Relaxed surfaces of Y4NiTe3 (P2/c)

Miller indices refer to the conventional cell with roughly a = 7.5 Å, b = 8.6 Å, c = 7.3 Å, beta = 109.0°. A slab's termination, or an adsorbate's site, needn't be the most stable one. Unless it was free, the lattice is the bulk crystal's, which may come from another functional.

A (121) slab (6 Ni, 18 Te and 24 Y atoms), relaxed in RPBE:
48
Lattice="12.2273 0 0 -0.4589 12.3689 0 0 0 22.259" pbc="T T F"
Te 10.83 3.081 7.659
Te 7.844 0.02 7.806
Te 7.581 6.21 7.799
Te 10.469 9.342 7.836
Te 4.692 3.056 7.886
Te 1.721 0.093 7.964
Y 7.086 9.234 8.1
Y 4.299 11.9 8.083
Y 10.922 0.019 8.22
Y 1.644 3.551 8.162
Y 4.276 6.435 8.161
Y 1.614 9.076 8.177
Ni 4.374 9.204 8.234
Ni 1.501 6.271 8.292
Y 10.874 6.229 8.44
Y 7.744 3.176 8.52
Y 4.468 9.247 10.905
Y 1.266 6.231 11.014
Te 4.469 12.347 11.041
Te 1.698 3.158 11.101
Y 10.588 3.348 11.143
Y 7.983 6.002 11.116
Ni 10.718 6.185 11.106
Y 10.616 8.913 11.095
Te 7.566 9.407 11.086
Y 7.954 0.437 11.164
Y 5.077 3.119 11.245
Ni 7.852 3.165 11.153
Te 4.645 6.191 11.157
Te 1.415 9.372 11.218
Te 10.545 12.311 11.173
Y 1.875 0.102 11.354
Y 10.826 6.173 13.739
Y 7.697 3.12 13.819
Ni 1.969 0.146 14.025
Ni 4.843 3.078 13.967
Y 7.648 9.331 14.039
Y 4.729 0.274 14.082
Y 2.067 2.915 14.098
Y 4.7 5.799 14.097
Y 11.485 0.116 14.159
Y 1.586 9.819 14.176
Te 4.622 9.257 14.295
Te 8.102 0.008 14.423
Te 1.651 6.293 14.373
Te 10.99 3.139 14.46
Te 10.726 9.33 14.453
Te 7.741 6.268 14.6

A (121) slab with H added as an adsorbate (1 H, 6 Ni, 18 Te and 24 Y atoms), relaxed in RPBE with the first 30 atoms held:
49
Lattice="12.2273 0 0 -0.4589 12.3689 0 0 0 22.259" pbc="T T F"
Te 10.83 3.081 6.409
Te 7.581 6.21 6.549
Te 7.844 0.02 6.556
Te 4.692 3.056 6.636
Te 10.469 9.342 6.586
Te 1.721 0.093 6.714
Y 7.086 9.234 6.85
Y 4.299 11.9 6.833
Y 1.644 3.551 6.912
Y 4.276 6.435 6.911
Y 1.614 9.076 6.927
Y 10.922 0.019 6.97
Ni 1.501 6.271 7.042
Ni 4.374 9.204 6.984
Y 10.874 6.229 7.19
Y 7.744 3.176 7.27
Y 4.468 9.247 9.655
Y 1.266 6.231 9.764
Y 10.616 8.913 9.845
Te 7.566 9.407 9.836
Te 4.469 12.347 9.791
Y 7.954 0.437 9.914
Te 1.698 3.158 9.851
Ni 7.852 3.165 9.903
Y 10.588 3.348 9.893
Y 7.983 6.002 9.866
Te 4.645 6.191 9.907
Ni 10.718 6.185 9.856
Te 10.545 12.311 9.923
Te 1.415 9.372 9.968
Y 5.095 3.127 9.981
Y 1.874 0.102 10.111
Y 10.828 6.149 12.484
Y 7.718 3.113 12.569
Ni 4.866 3.098 12.725
Ni 1.963 0.134 12.831
Y 4.728 0.332 12.823
Y 2.108 2.918 12.837
Y 4.693 5.814 12.848
Y 7.611 9.324 12.784
Y 11.487 0.074 12.929
Y 1.546 9.816 12.942
Te 1.649 6.298 13.13
Te 4.59 9.272 13.056
Te 8.105 0.003 13.171
Te 11.012 3.112 13.213
Te 10.684 9.288 13.174
Te 7.736 6.261 13.344
H 0.699 11.686 14.024

A (121) slab with H added as an adsorbate (1 H, 6 Ni, 18 Te and 24 Y atoms), relaxed in RPBE with the first 30 atoms held:
49
Lattice="12.2273 0 0 -0.4589 12.3689 0 0 0 22.259" pbc="T T F"
Te 10.83 3.081 6.409
Te 7.581 6.21 6.549
Te 7.844 0.02 6.556
Te 4.692 3.056 6.636
Te 10.469 9.342 6.586
Te 1.721 0.093 6.714
Y 7.086 9.234 6.85
Y 4.299 11.9 6.833
Y 1.644 3.551 6.912
Y 4.276 6.435 6.911
Y 1.614 9.076 6.927
Y 10.922 0.019 6.97
Ni 1.501 6.271 7.042
Ni 4.374 9.204 6.984
Y 10.874 6.229 7.19
Y 7.744 3.176 7.27
Y 4.468 9.247 9.655
Y 1.266 6.231 9.764
Y 10.616 8.913 9.845
Te 7.566 9.407 9.836
Te 4.469 12.347 9.791
Y 7.954 0.437 9.914
Te 1.698 3.158 9.851
Ni 7.852 3.165 9.903
Y 10.588 3.348 9.893
Y 7.983 6.002 9.866
Te 4.645 6.191 9.907
Ni 10.718 6.185 9.856
Te 10.545 12.311 9.923
Te 1.415 9.372 9.968
Y 5.036 3.116 9.987
Y 1.88 0.102 10.106
H 8.809 2.264 10.885
Y 10.82 6.176 12.48
Y 7.671 3.163 12.611
Ni 4.827 3.078 12.703
Ni 1.972 0.153 12.779
Y 4.752 0.281 12.833
Y 4.67 5.801 12.846
Y 7.637 9.355 12.79
Y 11.478 0.126 12.909
Y 2.052 2.917 12.854
Y 1.579 9.833 12.926
Te 4.615 9.261 13.042
Te 1.64 6.305 13.13
Te 8.082 0.022 13.191
Te 10.983 3.157 13.238
Te 10.718 9.341 13.205
Te 7.724 6.279 13.334

A (121) slab with N added as an adsorbate (1 N, 6 Ni, 18 Te and 24 Y atoms), relaxed in RPBE with the first 30 atoms held:
49
Lattice="12.2273 0 0 -0.4589 12.3689 0 0 0 22.259" pbc="T T F"
Te 10.83 3.081 6.409
Te 7.581 6.21 6.549
Te 7.844 0.02 6.556
Te 4.692 3.056 6.636
Te 10.469 9.342 6.586
Te 1.721 0.093 6.714
Y 7.086 9.234 6.85
Y 4.299 11.9 6.833
Y 1.644 3.551 6.912
Y 4.276 6.435 6.911
Y 1.614 9.076 6.927
Y 10.922 0.019 6.97
Ni 1.501 6.271 7.042
Ni 4.374 9.204 6.984
Y 10.874 6.229 7.19
Y 7.744 3.176 7.27
Y 4.468 9.247 9.655
Y 1.266 6.231 9.764
Y 10.616 8.913 9.845
Te 7.566 9.407 9.836
Te 4.469 12.347 9.791
Y 7.954 0.437 9.914
Te 1.698 3.158 9.851
Ni 7.852 3.165 9.903
Y 10.588 3.348 9.893
Y 7.983 6.002 9.866
Te 4.645 6.191 9.907
Ni 10.718 6.185 9.856
Te 10.545 12.311 9.923
Te 1.415 9.372 9.968
Y 5.088 3.138 10.03
Y 1.856 0.08 10.187
Y 7.613 3.126 12.539
Y 10.821 6.165 12.487
Ni 4.693 2.978 12.722
Ni 2.049 0.2 12.806
Y 4.72 5.743 12.834
Y 7.634 9.321 12.787
Y 4.926 0.066 12.862
Y 11.477 0.107 12.885
Y 1.864 3.081 12.886
Y 1.566 9.786 12.901
Te 4.604 9.2 13.089
Te 8.154 0.003 13.197
N 3.395 1.557 13.178
Te 1.655 6.325 13.154
Te 10.713 9.325 13.221
Te 10.907 3.119 13.257
Te 7.746 6.262 13.351

A (121) slab with N added as an adsorbate (1 N, 6 Ni, 18 Te and 24 Y atoms), relaxed in RPBE with the first 30 atoms held:
49
Lattice="12.2273 0 0 -0.4589 12.3689 0 0 0 22.259" pbc="T T F"
Te 10.83 3.081 6.409
Te 7.581 6.21 6.549
Te 7.844 0.02 6.556
Te 4.692 3.056 6.636
Te 10.469 9.342 6.586
Te 1.721 0.093 6.714
Y 7.086 9.234 6.85
Y 4.299 11.9 6.833
Y 1.644 3.551 6.912
Y 4.276 6.435 6.911
Y 1.614 9.076 6.927
Y 10.922 0.019 6.97
Ni 1.501 6.271 7.042
Ni 4.374 9.204 6.984
Y 10.874 6.229 7.19
Y 7.744 3.176 7.27
Y 4.468 9.247 9.655
Y 1.266 6.231 9.764
Y 10.616 8.913 9.845
Te 7.566 9.407 9.836
Te 4.469 12.347 9.791
Y 7.954 0.437 9.914
Te 1.698 3.158 9.851
Ni 7.852 3.165 9.903
Y 10.588 3.348 9.893
Y 7.983 6.002 9.866
Te 4.645 6.191 9.907
Ni 10.718 6.185 9.856
Te 10.545 12.311 9.923
Te 1.415 9.372 9.968
Y 5.091 3.126 10.027
Y 1.908 0.138 10.39
N 5.229 3.534 12.351
Y 7.446 3.118 12.549
Y 10.744 6.117 12.477
Ni 3.966 2.244 12.686
Y 4.684 5.579 12.796
Y 7.563 9.265 12.78
Y 11.394 0.032 12.924
Ni 2.01 0.206 12.926
Y 1.475 2.98 12.887
Y 1.483 9.749 12.929
Y 4.326 12.147 12.864
Te 4.535 9.047 13.097
Te 1.608 6.156 13.172
Te 10.633 9.262 13.243
Te 7.527 12.334 13.18
Te 10.666 3.061 13.294
Te 7.666 6.22 13.401
